Relaxed structures from a DFT study of a Si dangling bond (backed by three N) near the interface of Si3N4 on GaN(1-100)

They can include metastable forms and reference structures, such as a clean host or a free molecule. Learned potentials proposed many of the starting structures, and made any amorphous part.

A reaction's end (Ga80H19N150Si50, net moment 1 μB), relaxed in r2SCAN:
299
Lattice="12.7344 0 0 0 10.3688 0 -0.7444 -0.0573 24.4299" pbc="T T T"
H 7.716 9.92 0.004
Ga 10.946 2.43 0.538
Ga 4.686 2.455 0.467
Ga 7.788 2.591 0.451
N 4.529 4.513 0.525
Ga 1.347 7.709 0.63
N 1.477 9.684 0.644
Ga 1.47 2.513 0.723
N 10.818 4.444 0.747
N 1.294 4.523 0.74
N 7.669 4.604 0.677
N 10.847 9.682 0.692
Ga 10.885 7.712 0.905
N 4.768 9.705 0.892
Ga 7.741 7.707 0.958
Ga 4.597 7.759 0.975
N 7.783 9.649 0.986
N 9.341 1.943 1.544
Ga 12.563 10.322 1.522
N 3.118 1.944 1.626
N 12.537 1.908 1.574
N 6.262 2.004 1.588
Ga 2.944 5.181 1.597
Ga 9.367 0.005 1.746
Ga 6.099 5.136 1.687
Ga 9.267 5.133 1.727
Ga 12.44 5.115 1.694
N 2.935 7.121 1.749
N 12.525 7.069 1.706
Ga 3.065 10.35 1.669
Ga 6.247 0.065 1.82
N 6.149 7.065 1.862
N 9.32 7.071 1.866
Ga 12.525 2.534 3.447
Ga 9.346 2.552 3.446
N 12.541 9.697 3.409
Ga 3.036 2.57 3.464
Ga 6.191 2.577 3.465
N 2.978 4.522 3.453
N 6.131 4.513 3.513
N 9.307 4.492 3.539
N 12.496 4.487 3.516
Ga 12.537 7.733 3.523
N 2.997 9.705 3.497
Ga 2.953 7.74 3.553
Ga 9.334 7.745 3.637
Ga 6.152 7.754 3.638
N 6.185 9.717 3.607
N 9.367 9.708 3.558
N 1.406 1.928 4.373
N 4.605 1.934 4.424
N 7.772 1.932 4.418
N 10.942 1.914 4.395
Ga 1.38 5.14 4.408
Ga 4.542 5.164 4.438
Ga 1.387 10.34 4.38
Ga 10.981 10.33 4.418
Ga 10.915 5.14 4.452
Ga 7.723 5.153 4.463
N 1.369 7.094 4.468
N 4.54 7.113 4.501
N 7.74 7.102 4.534
N 10.951 7.096 4.483
Ga 4.567 10.351 4.458
Ga 7.78 10.353 4.484
Ga 1.391 2.554 6.238
N 1.38 9.697 6.229
Ga 10.939 2.547 6.257
Ga 4.581 2.571 6.27
Ga 7.756 2.564 6.274
N 1.385 4.506 6.257
N 4.558 4.521 6.278
N 7.727 4.51 6.293
N 10.915 4.499 6.289
Ga 1.368 7.737 6.29
Ga 7.735 7.745 6.346
Ga 10.93 7.73 6.311
Ga 4.548 7.752 6.323
N 4.554 9.707 6.284
N 7.761 9.699 6.295
N 10.961 9.688 6.259
Ga 6.157 -0.018 7.174
N -0.194 1.911 7.187
N 2.979 1.929 7.188
N 6.165 1.937 7.216
N 9.352 1.916 7.197
Ga -0.211 5.129 7.192
Ga 9.318 5.137 7.222
Ga 2.968 5.152 7.207
Ga 6.142 5.158 7.227
N -0.216 7.083 7.213
N 2.953 7.105 7.221
N 6.137 7.111 7.249
N 9.329 7.09 7.234
Ga -0.189 10.325 7.188
Ga 2.954 10.343 7.18
Ga 9.365 10.33 7.175
Ga -0.192 2.527 9.047
Ga 2.983 2.577 9.034
N -0.211 4.478 9.03
Ga -0.242 7.716 9.038
Ga 2.951 7.749 9.046
N -0.183 9.672 9.025
N 2.959 9.705 9.013
N 6.152 9.718 8.985
N 9.345 9.672 8.986
Ga 9.346 2.545 9.05
Ga 6.165 2.587 9.071
N 2.984 4.526 9.054
N 6.144 4.53 9.066
N 9.291 4.493 9.062
Ga 9.292 7.718 9.07
Ga 6.133 7.763 9.08
Ga 4.565 0.025 9.875
Ga 10.909 5.086 9.946
N 10.892 7.038 9.938
N 1.351 7.084 9.947
Ga 7.758 10.343 9.879
Ga 10.935 10.279 9.911
N 1.418 1.9 9.989
N 7.763 1.937 10.002
N 10.948 1.866 9.968
N 4.555 1.985 10.011
Ga 1.377 5.125 9.96
Ga 7.708 5.149 10.046
Ga 4.574 5.169 10.02
N 4.532 7.121 9.989
N 7.698 7.1 10.039
Ga 1.395 10.314 9.993
N 7.751 9.675 11.647
N 4.608 9.769 11.648
N 10.939 9.574 11.692
Ga 10.969 2.447 11.823
Ga 1.454 2.515 11.831
N 10.891 4.39 11.751
N 1.401 4.46 11.783
Ga 10.823 7.632 11.761
Ga 1.29 7.724 11.753
Ga 4.479 7.812 11.792
Ga 7.794 2.589 11.862
Ga 4.564 2.667 11.872
N 7.65 4.542 11.91
N 4.6 4.614 11.892
Ga 7.642 7.752 11.9
N 1.426 9.681 11.857
Ga 6.217 0.038 12.551
N -0.312 6.951 12.636
Ga 9.353 10.135 12.627
N -0.102 1.835 12.742
N 6.169 1.961 12.653
Ga -0.243 4.951 12.7
N 2.842 7.098 12.723
Ga -0.237 10.232 12.748
N 9.378 1.726 12.792
Ga 9.325 4.951 12.789
Ga 2.932 5.162 12.771
N 9.26 6.934 12.775
Ga 3.129 10.327 12.767
N 3.032 1.922 12.973
N 5.991 7.364 12.952
Ga 6.11 5.297 13.055
H 6.16 2.141 13.659
H 11.957 9.888 14.138
Si 2.651 7.985 14.25
N 3.822 9.17 14.157
N 8.953 9.196 14.22
N -0.321 4.021 14.335
Si -0.312 7.408 14.304
Si -0.111 2.361 14.449
N 9.279 3.877 14.374
N 3.144 4.341 14.426
Si 5.431 8.555 14.38
N 6.354 9.967 14.381
Si 9.571 2.187 14.511
Si 9.263 7.537 14.453
Si 2.909 2.649 14.641
N 1.033 8.444 14.633
N 5.995 5.004 15.011
N 10.868 7.5 14.971
N 11.159 1.769 15.126
Si 7.861 10.039 15.192
N 1.402 2.101 15.376
N 0.275 6.268 15.418
Si 4.452 4.422 15.537
N 8.4 6.322 15.513
H 11.158 0.849 15.55
N 8.566 1.228 15.63
N 2.857 7.162 15.719
N 4.272 2.645 15.8
Si -0.381 4.804 15.829
N 5.541 7.579 15.789
Si 9.156 4.678 15.86
H 10.927 7.285 15.96
Si 6.735 6.31 16.056
Si 1.248 7.428 16.112
H 7.302 3.513 16.456
N 10.76 4.84 16.507
N 7.666 9.047 16.556
Si 4.162 7.109 16.736
H 6.685 8.822 16.7
N 2.201 0.032 16.901
N 8.225 3.556 16.888
N 4.218 5.361 17.005
Si 1.607 1.679 17.107
H 1.58 4.795 17.068
N 0.633 4.445 17.187
Si 8.625 1.878 17.299
Si 4.423 2.208 17.459
N 0.777 7.968 17.608
H 9.883 9.759 17.586
N 6.562 6.252 17.93
Si 1.017 9.671 17.882
N 4.779 0.564 18.011
Si 8.508 9.46 17.959
N 12.018 9.891 17.961
N 2.844 2.415 18.118
Si 10.855 5.314 18.121
N 3.797 8.076 18.144
Si 3.409 9.822 18.123
N 0.206 1.929 18.215
N 7.721 0.665 18.319
N 10.081 2.088 18.273
N 5.568 3.288 18.267
Si 5.311 5.09 18.282
N 10.893 7.005 18.322
Si 12.067 8.173 18.509
Si 11.47 1.005 18.693
Si 0.347 3.617 18.651
Si 6.188 0.284 19.04
N 9.328 5.102 18.974
H 2.228 6.213 18.98
N 8.442 8.058 18.961
N 11.579 4.177 19.212
Si 6.836 7.511 19.284
N 2.064 9.829 19.27
Si 9.958 3.491 19.407
Si 9.511 6.81 19.383
N 6.034 9.015 19.428
Si 3.33 7.022 19.505
N 4.671 5.862 19.73
Si 2.759 2.766 19.837
N 1.57 3.99 19.807
Si 5.762 2.804 19.946
H 7.525 4.323 19.868
N -0.169 8.361 20.124
H 5.34 8.942 20.168
N 11.023 0.445 20.372
N 5.95 1.189 20.514
N 4.258 3.294 20.537
N 6.995 3.803 20.568
Si 1.45 8.96 20.589
N 9.476 2.828 20.944
H 12.055 3.349 20.939
H 0.703 6.062 20.976
N 9.947 6.873 21.002
N 6.846 7.216 21.005
N 2.693 7.817 20.953
N 2.142 1.763 21.06
Si 4.586 4.854 21.135
Si 1.618 4.95 21.217
H 10.679 6.19 21.217
Si 11.844 9.508 21.183
H 6.866 6.249 21.288
H 2.846 1.219 21.547
N -0.625 2.534 21.54
Si 10.632 1.707 21.567
Si 8.032 3.226 21.865
N 3.156 5.361 21.897
N 0.639 9.802 21.871
Si 0.966 2.369 22.15
Si 5.879 1.023 22.305
Si 9.705 7.799 22.378
Si 6.894 8.265 22.443
H 11.589 3.962 22.469
N 10.942 9.015 22.546
N 1.203 4.009 22.575
N 5.484 4.871 22.649
N 8.483 9.04 22.623
Si 2.586 7.528 22.71
N 5.729 9.605 22.681
N 8.426 4.599 22.846
N 7.126 2.102 22.901
N 11.481 4.885 22.907
N 10.153 1.302 23.199
N 2.688 9.275 23.156
N 4.438 1.286 23.325
Si 4.008 5.367 23.439
N 1.125 6.717 23.428
Si 9.798 10.014 23.4
Si 1.221 10.164 23.419
Si 0.38 5.137 23.517
Si 6.942 5.323 23.491
N 1.039 1.476 23.577
Si 9.936 5.149 23.579
N 6.889 7.022 23.639
Si 4.199 9.955 23.575
N 9.829 6.808 23.723
N 3.905 7.03 23.675
H 11.934 8.296 23.694

A reaction's end (Ga80H19N150Si50, net moment 1 μB), relaxed in r2SCAN:
299
Lattice="12.7344 0 0 0 10.3688 0 -0.7444 -0.0573 24.4299" pbc="T T T"
H 7.745 9.92 0.015
Ga 4.698 2.426 0.465
Ga 10.967 2.456 0.543
Ga 7.804 2.585 0.473
N 4.572 4.473 0.507
N 1.447 9.617 0.586
Ga 1.486 2.534 0.665
N 10.851 4.468 0.738
N 1.314 4.58 0.665
N 7.71 4.596 0.709
N 10.869 9.701 0.701
Ga 1.301 7.702 0.912
Ga 4.572 7.748 0.949
Ga 10.856 7.734 0.948
N 4.759 9.686 0.854
Ga 7.732 7.717 1.025
N 7.789 9.656 0.998
N 9.36 1.952 1.54
Ga 12.567 10.341 1.531
N 3.113 1.931 1.597
N 12.568 1.926 1.553
N 6.267 1.988 1.578
Ga 2.963 5.132 1.578
Ga 3.046 10.341 1.644
Ga 6.115 5.121 1.698
Ga 12.473 5.144 1.69
N 2.928 7.086 1.747
Ga 9.379 0.017 1.756
Ga 6.235 0.055 1.813
Ga 9.303 5.133 1.752
N 12.445 7.106 1.837
N 6.115 7.057 1.854
N 9.313 7.072 1.893
Ga 12.536 2.539 3.442
N 2.978 4.508 3.434
N 12.54 9.713 3.419
Ga 3.031 2.555 3.452
Ga 6.189 2.565 3.466
Ga 9.35 2.551 3.456
N 6.135 4.502 3.513
N 12.503 4.49 3.504
N 2.987 9.692 3.468
N 9.316 4.489 3.551
Ga 2.946 7.73 3.574
Ga 6.134 7.745 3.641
Ga 12.494 7.756 3.621
N 6.175 9.706 3.594
N 9.368 9.708 3.561
Ga 9.328 7.748 3.668
N 1.41 1.925 4.369
N 4.599 1.923 4.411
N 7.77 1.925 4.412
N 10.949 1.92 4.391
Ga 1.38 5.133 4.407
Ga 4.539 5.146 4.435
Ga 1.387 10.343 4.386
Ga 4.558 10.343 4.449
Ga 10.977 10.342 4.431
Ga 7.724 5.146 4.468
Ga 10.923 5.135 4.464
N 1.363 7.09 4.479
N 4.527 7.098 4.497
N 7.723 7.096 4.531
N 10.921 7.089 4.533
Ga 7.772 10.347 4.481
Ga 1.387 2.55 6.239
N 1.376 9.691 6.229
Ga 10.937 2.544 6.261
Ga 4.573 2.561 6.265
Ga 7.751 2.557 6.274
N 1.38 4.501 6.254
N 4.55 4.511 6.272
N 7.722 4.503 6.293
N 10.912 4.493 6.295
Ga 1.364 7.733 6.303
Ga 4.539 7.743 6.322
Ga 7.722 7.74 6.347
Ga 10.911 7.73 6.346
N 4.544 9.698 6.273
N 7.753 9.693 6.29
N 10.953 9.688 6.266
N -0.197 1.907 7.189
N 2.974 1.923 7.187
N 6.157 1.929 7.211
N 9.346 1.911 7.196
Ga -0.216 5.124 7.195
Ga 2.962 5.144 7.204
Ga 6.135 5.149 7.221
Ga 9.312 5.13 7.223
N 2.949 7.096 7.222
N 6.126 7.102 7.243
N 9.308 7.083 7.244
N 12.512 7.078 7.218
Ga -0.194 10.323 7.19
Ga 2.948 10.338 7.179
Ga 6.147 10.345 7.168
Ga 9.354 10.328 7.177
Ga -0.203 2.522 9.047
Ga 9.335 2.54 9.049
Ga 2.973 2.571 9.031
N -0.223 4.473 9.034
Ga -0.252 7.713 9.037
Ga 2.942 7.745 9.04
N -0.192 9.668 9.028
N 2.95 9.699 9.014
N 6.141 9.711 8.98
N 9.334 9.668 8.989
Ga 6.155 2.579 9.064
N 2.973 4.519 9.053
N 6.135 4.522 9.062
N 9.281 4.487 9.064
Ga 9.275 7.714 9.072
Ga 6.123 7.758 9.069
Ga 4.556 0.021 9.868
Ga 10.897 5.082 9.942
N 10.88 7.034 9.933
N 1.342 7.078 9.94
Ga 7.745 10.339 9.872
Ga 10.925 10.277 9.909
N 1.407 1.896 9.992
N 7.751 1.932 10.003
N 10.936 1.862 9.973
N 4.545 1.979 10.009
Ga 1.365 5.12 9.955
Ga 7.698 5.143 10.037
Ga 4.564 5.163 10.006
N 4.524 7.114 9.978
N 7.682 7.093 10.037
Ga 1.385 10.313 9.989
N 7.737 9.673 11.645
N 4.596 9.768 11.647
Ga 10.81 7.635 11.745
Ga 1.274 7.728 11.733
N 10.929 9.575 11.696
Ga 10.948 2.445 11.822
Ga 1.436 2.514 11.825
N 10.873 4.387 11.752
N 1.383 4.458 11.785
Ga 4.471 7.81 11.767
Ga 7.779 2.584 11.857
Ga 4.548 2.66 11.861
N 7.637 4.537 11.909
N 4.588 4.609 11.882
Ga 7.628 7.749 11.883
N 1.411 9.684 11.857
Ga 6.206 0.041 12.546
N -0.325 6.949 12.618
Ga 9.338 10.135 12.619
N 6.152 1.961 12.655
Ga -0.262 4.951 12.693
Ga 2.921 5.161 12.748
N 2.834 7.095 12.694
N 9.358 1.719 12.809
N -0.12 1.847 12.752
Ga 9.31 4.947 12.784
N 9.249 6.934 12.761
Ga -0.25 10.24 12.751
Ga 3.115 10.325 12.759
N 5.976 7.362 12.939
N 3.012 1.919 12.976
Ga 6.098 5.287 13.023
H 6.142 2.144 13.66
H 11.948 9.912 14.148
Si 2.638 7.977 14.206
N 3.81 9.163 14.156
N 8.941 9.199 14.217
N -0.369 4.044 14.344
Si -0.328 7.411 14.275
Si 5.422 8.543 14.346
Si -0.145 2.386 14.448
N 9.266 3.868 14.382
N 3.137 4.348 14.412
Si 9.258 7.541 14.427
N 6.339 9.96 14.382
Si 9.552 2.179 14.523
Si 2.883 2.659 14.621
N 1.025 8.445 14.591
N 5.992 4.979 14.994
N 10.858 7.516 14.951
N 11.139 1.778 15.147
Si 7.843 10.024 15.193
N 1.369 2.176 15.381
N 0.25 6.284 15.41
Si 4.446 4.41 15.51
N 8.404 6.317 15.478
H 11.154 0.848 15.553
N 8.543 1.213 15.663
N 2.827 7.13 15.669
N 5.537 7.546 15.744
N 4.255 2.638 15.78
Si -0.396 4.824 15.839
Si 9.154 4.68 15.854
H 10.916 7.307 15.94
Si 6.745 6.291 15.991
Si 1.228 7.45 16.067
H 7.301 3.518 16.444
N 10.746 4.87 16.525
H 6.686 8.722 16.648
N 7.654 9.017 16.551
Si 4.14 7.082 16.657
N 2.154 0.135 16.823
N 8.216 3.56 16.894
H 1.583 4.839 17.049
N 4.199 5.35 17
Si 1.579 1.797 17.112
N 0.639 4.497 17.205
Si 8.596 1.879 17.314
Si 4.415 2.23 17.433
N 0.729 8.058 17.525
H 9.831 9.735 17.687
N 6.606 6.22 17.849
Si 0.969 9.752 17.797
N 11.982 9.986 17.91
N 4.742 0.553 17.974
N 3.795 8.137 17.991
Si 8.441 9.428 17.979
Si 3.339 9.886 17.989
N 2.85 2.501 18.121
Si 10.818 5.381 18.125
N 5.617 3.274 18.206
Si 5.353 5.084 18.214
N 0.211 2.026 18.267
N 10.041 2.119 18.299
N 10.835 7.086 18.304
N 7.632 0.59 18.376
Si 12.027 8.258 18.449
Si 11.469 1.077 18.707
Si 0.364 3.732 18.712
Si 6.063 0.204 19.048
N 9.303 5.157 19.001
N 8.324 8.059 19.018
H 0.903 6.255 19.115
N 11.562 4.254 19.222
N 2.054 9.88 19.168
Si 6.787 7.322 19.346
Si 9.955 3.543 19.422
Si 9.492 6.873 19.413
Si 4.11 7.632 19.598
N 5.685 8.812 19.625
N 4.937 6.04 19.706
H 0.474 6.437 19.689
Si 2.784 2.925 19.831
Si 5.799 2.775 19.887
N 1.616 4.205 19.865
H 7.543 4.307 19.855
N -0.16 8.439 20.048
N 11.048 0.493 20.366
N 4.341 3.401 20.43
N 5.906 1.148 20.498
Si 1.49 8.968 20.47
N 6.986 3.818 20.562
H 5.824 8.981 20.633
N 2.893 7.902 20.76
N 2.187 1.858 21.001
N 9.485 2.864 20.952
H -0.632 3.398 20.971
N 9.99 6.931 21.012
Si 4.85 4.891 21.111
N 6.962 7.178 21.1
H 10.704 6.219 21.199
Si 11.894 9.557 21.167
H 2.855 1.208 21.395
Si 1.798 5.04 21.413
H 7.38 6.303 21.395
N -0.585 2.555 21.531
Si 10.657 1.743 21.569
N 3.4 5.322 21.831
N 0.732 9.82 21.775
Si 8.047 3.247 21.884
Si 1.01 2.364 22.144
Si 5.894 1.013 22.312
N 1.19 6.452 22.287
Si 9.835 7.856 22.407
H 11.594 3.928 22.473
Si 2.671 7.466 22.479
Si 7.006 8.256 22.531
N 11.023 9.091 22.54
N 1.265 3.98 22.615
N 5.773 9.567 22.648
N 5.606 4.865 22.688
N 8.557 9.051 22.675
N 8.46 4.632 22.845
N 11.477 4.882 22.83
N 7.133 2.106 22.882
N 2.715 9.194 23.082
N 10.175 1.345 23.197
N 4.453 1.246 23.303
Si 0.36 5.245 23.4
Si 4.09 5.309 23.427
Si 9.876 10.048 23.409
Si 1.246 10.102 23.364
N 1.066 1.418 23.544
Si 4.203 9.915 23.541
Si 9.98 5.174 23.576
Si 7.011 5.334 23.555
N 9.931 6.837 23.736
N 3.774 6.946 23.681
N 6.932 7.027 23.712
H 0.055 6.787 24.083

A reaction's end (Ga80H19N150Si50, net moment 1 μB), relaxed in r2SCAN:
299
Lattice="12.7344 0 0 0 10.3688 0 -0.7444 -0.0573 24.4299" pbc="T T T"
Ga 4.681 2.406 0.464
Ga 10.939 2.425 0.535
Ga 7.783 2.579 0.454
N 4.532 4.451 0.524
N 1.429 9.581 0.59
Ga 1.463 2.475 0.713
N 10.817 4.446 0.746
N 1.274 4.512 0.721
N 7.67 4.599 0.684
N 10.842 9.672 0.68
N 4.738 9.683 0.848
Ga 1.291 7.678 0.942
Ga 10.828 7.712 0.933
Ga 7.707 7.707 0.965
Ga 4.546 7.751 0.969
N 7.767 9.643 0.975
N 9.335 1.937 1.534
Ga 12.534 10.309 1.528
N 3.102 1.908 1.618
N 12.533 1.891 1.563
N 6.251 1.979 1.576
Ga 2.943 5.106 1.608
Ga 9.354 0 1.739
Ga 6.095 5.115 1.698
Ga 9.261 5.122 1.743
Ga 12.423 5.117 1.721
Ga 3.037 10.323 1.658
Ga 6.223 0.045 1.806
N 2.91 7.06 1.769
N 6.101 7.052 1.839
N 12.421 7.082 1.83
N 9.277 7.061 1.87
Ga 9.334 2.539 3.45
N 12.525 9.694 3.417
Ga 3.02 2.539 3.471
Ga 12.516 2.518 3.453
Ga 6.178 2.555 3.464
N 2.962 4.491 3.454
N 6.12 4.494 3.511
N 9.296 4.479 3.544
N 12.482 4.471 3.524
N 2.976 9.675 3.478
N 9.353 9.697 3.548
Ga 2.933 7.716 3.594
Ga 6.127 7.737 3.631
Ga 9.306 7.737 3.648
Ga 12.475 7.74 3.621
N 6.165 9.697 3.588
N 1.394 1.911 4.375
N 4.592 1.913 4.418
N 7.758 1.917 4.412
N 10.929 1.908 4.395
Ga 1.363 5.12 4.421
Ga 4.531 5.138 4.443
Ga 1.372 10.329 4.388
Ga 10.959 10.329 4.426
Ga 7.71 5.138 4.469
Ga 10.898 5.124 4.47
N 1.344 7.077 4.485
N 4.523 7.089 4.499
N 7.71 7.088 4.527
N 10.898 7.079 4.525
Ga 4.552 10.334 4.452
Ga 7.762 10.34 4.476
Ga 1.381 2.543 6.245
N 1.371 9.685 6.231
Ga 10.929 2.539 6.264
Ga 4.571 2.557 6.271
Ga 7.746 2.553 6.274
N 1.375 4.495 6.263
N 4.548 4.507 6.278
N 7.718 4.5 6.294
N 10.904 4.488 6.299
Ga 1.356 7.728 6.309
Ga 4.537 7.739 6.326
Ga 7.718 7.736 6.345
Ga 10.902 7.725 6.342
N 4.542 9.693 6.275
N 7.75 9.689 6.286
N 10.948 9.682 6.263
N -0.203 1.903 7.191
N 2.971 1.92 7.189
N 6.155 1.928 7.214
N 9.341 1.909 7.198
Ga 2.96 5.142 7.209
Ga 6.133 5.148 7.226
Ga 9.306 5.129 7.228
Ga 12.512 5.122 7.199
N 2.945 7.095 7.223
N 6.124 7.101 7.246
N 9.303 7.082 7.245
N 12.502 7.076 7.22
Ga -0.199 10.32 7.19
Ga 2.946 10.335 7.179
Ga 6.147 10.344 7.168
Ga 9.351 10.326 7.175
Ga -0.197 2.526 9.049
Ga 2.978 2.575 9.034
N -0.216 4.476 9.036
Ga -0.249 7.716 9.041
Ga 2.947 7.748 9.043
N -0.187 9.671 9.028
N 2.955 9.702 9.013
N 6.149 9.716 8.979
N 9.341 9.671 8.986
Ga 9.34 2.544 9.05
Ga 6.16 2.584 9.067
N 2.98 4.523 9.056
N 6.141 4.527 9.065
N 9.287 4.491 9.067
Ga 9.281 7.718 9.075
Ga 6.129 7.762 9.073
Ga 4.562 0.029 9.866
Ga 7.753 -0.023 9.871
Ga 10.905 5.088 9.945
N 10.885 7.04 9.939
N 1.346 7.085 9.943
Ga 10.931 10.283 9.908
N 1.415 1.902 9.993
N 7.758 1.939 10.002
N 10.943 1.868 9.972
N 4.551 1.986 10.011
Ga 1.372 5.126 9.957
Ga 4.572 5.171 10.012
Ga 7.705 5.15 10.041
N 4.529 7.121 9.98
N 7.69 7.1 10.039
Ga 1.392 10.318 9.99
N 7.755 9.683 11.642
N 4.611 9.78 11.642
Ga 1.289 7.737 11.739
N 10.943 9.585 11.694
Ga 1.456 2.524 11.829
Ga 10.968 2.456 11.821
N 10.894 4.399 11.753
N 1.401 4.469 11.785
Ga 10.826 7.644 11.755
Ga 4.484 7.823 11.771
Ga 7.795 2.598 11.856
Ga 4.562 2.675 11.865
N 4.606 4.622 11.885
N 7.654 4.55 11.909
Ga 7.645 7.761 11.889
N 1.427 9.692 11.857
Ga 6.222 0.056 12.536
N 6.169 1.975 12.65
N -0.308 6.964 12.631
Ga 9.355 10.148 12.62
Ga -0.242 4.965 12.696
N 2.849 7.109 12.698
Ga -0.234 10.248 12.747
Ga 3.134 -0.029 12.761
N 9.378 1.737 12.795
N -0.1 1.853 12.75
Ga 9.328 4.964 12.783
Ga 2.938 5.175 12.754
N 9.265 6.947 12.771
N 5.994 7.378 12.936
N 3.032 1.933 12.981
Ga 6.118 5.305 13.035
H 6.161 2.151 13.656
N 3.836 9.179 14.149
H 11.966 9.902 14.141
Si 2.665 7.994 14.214
N 8.964 9.214 14.22
N -0.324 4.048 14.341
Si -0.304 7.428 14.292
Si 5.451 8.567 14.345
Si -0.114 2.388 14.449
N 9.292 3.892 14.374
N 3.159 4.362 14.414
Si 9.277 7.556 14.441
N 6.364 9.985 14.369
Si 9.576 2.201 14.507
Si 2.91 2.674 14.636
N 1.051 8.458 14.613
N 6.019 5.009 14.996
N 10.879 7.525 14.965
N 11.162 1.788 15.133
Si 7.866 10.056 15.184
N 1.397 2.165 15.388
N 0.279 6.294 15.417
H 11.165 0.855 15.529
Si 4.471 4.44 15.516
N 8.425 6.339 15.503
N 8.57 1.246 15.63
N 2.872 7.146 15.671
N 5.577 7.589 15.748
N 4.27 2.67 15.803
Si -0.369 4.831 15.833
Si 9.173 4.697 15.853
Si 6.763 6.322 16.028
H 10.937 7.305 15.952
Si 1.273 7.445 16.079
H 7.322 3.531 16.44
N 10.774 4.859 16.514
N 7.673 9.07 16.555
Si 4.192 7.131 16.665
H 6.698 8.824 16.691
N 2.226 0.118 16.856
N 8.238 3.58 16.887
N 4.255 5.391 16.983
Si 1.616 1.764 17.114
H 1.586 4.866 17.091
N 0.643 4.51 17.217
Si 8.638 1.902 17.291
Si 4.424 2.258 17.46
N 0.806 8.025 17.564
H 9.898 9.79 17.574
Si 1.038 9.73 17.814
N 6.607 6.276 17.903
Si 8.524 9.49 17.949
N 12.045 9.945 17.939
N 4.787 0.614 18
N 3.836 8.126 18.046
N 2.844 2.518 18.137
Si 10.863 5.349 18.119
Si 3.432 9.869 18.061
Si 5.362 5.114 18.244
N 7.736 0.691 18.32
N 0.229 2.002 18.25
N 10.096 2.126 18.27
N 5.595 3.313 18.256
N 10.914 7.043 18.312
Si 12.096 8.214 18.468
Si 11.492 1.052 18.686
Si 0.355 3.698 18.688
H 2.291 6.238 18.862
Si 6.198 0.3 19.023
N 9.335 5.14 18.97
N 8.465 8.096 18.964
N 11.579 4.226 19.239
N 2.087 9.9 19.201
Si 6.859 7.53 19.269
Si 9.961 3.525 19.404
Si 9.532 6.849 19.378
Si 3.405 7.041 19.365
N 6.039 9.027 19.41
N 4.724 5.888 19.687
Si 2.757 2.885 19.848
Si 5.769 2.813 19.928
N 1.553 4.16 19.887
H 7.518 4.345 19.871
N -0.122 8.365 20.087
H 5.33 8.95 20.136
N 11.052 0.466 20.348
N 5.958 1.202 20.499
N 4.281 3.336 20.53
Si 1.51 9.009 20.499
N 6.977 3.84 20.576
N 2.843 7.899 20.769
N 9.475 2.844 20.938
H -0.623 3.299 20.91
N 2.143 1.827 21.028
N 9.952 6.868 21.005
N 6.865 7.222 20.992
Si 4.713 4.884 21.107
H 10.577 6.089 21.223
Si 11.873 9.521 21.158
H 7.087 6.274 21.264
Si 1.712 4.961 21.4
H 2.863 1.261 21.466
Si 10.632 1.708 21.556
N -0.61 2.525 21.566
H 0.292 6.969 21.84
N 0.695 9.798 21.806
Si 8.028 3.236 21.867
N 3.276 5.375 21.869
Si 0.979 2.321 22.177
N 1.071 6.427 22.217
Si 5.883 1.018 22.287
H 11.544 3.89 22.421
Si 2.726 7.47 22.439
Si 9.777 7.815 22.381
Si 6.935 8.266 22.434
N 10.986 9.037 22.515
N 8.517 9.023 22.631
N 1.238 3.952 22.661
N 5.523 4.872 22.669
N 5.743 9.589 22.654
N 8.426 4.614 22.845
N 11.432 4.825 22.845
N 7.118 2.106 22.888
N 2.712 9.19 23.066
N 10.153 1.303 23.182
N 4.426 1.26 23.29
Si 9.839 10.007 23.381
Si 1.237 10.077 23.383
Si 0.277 5.111 23.495
Si 4.034 5.289 23.456
Si 6.96 5.331 23.515
Si 4.197 9.928 23.531
N 1.054 1.39 23.578
Si 9.929 5.144 23.585
N 6.877 7.03 23.639
N 9.906 6.81 23.724
N 3.691 6.918 23.72
H 0.091 6.653 24.129
H 6.967 9.854 24.422
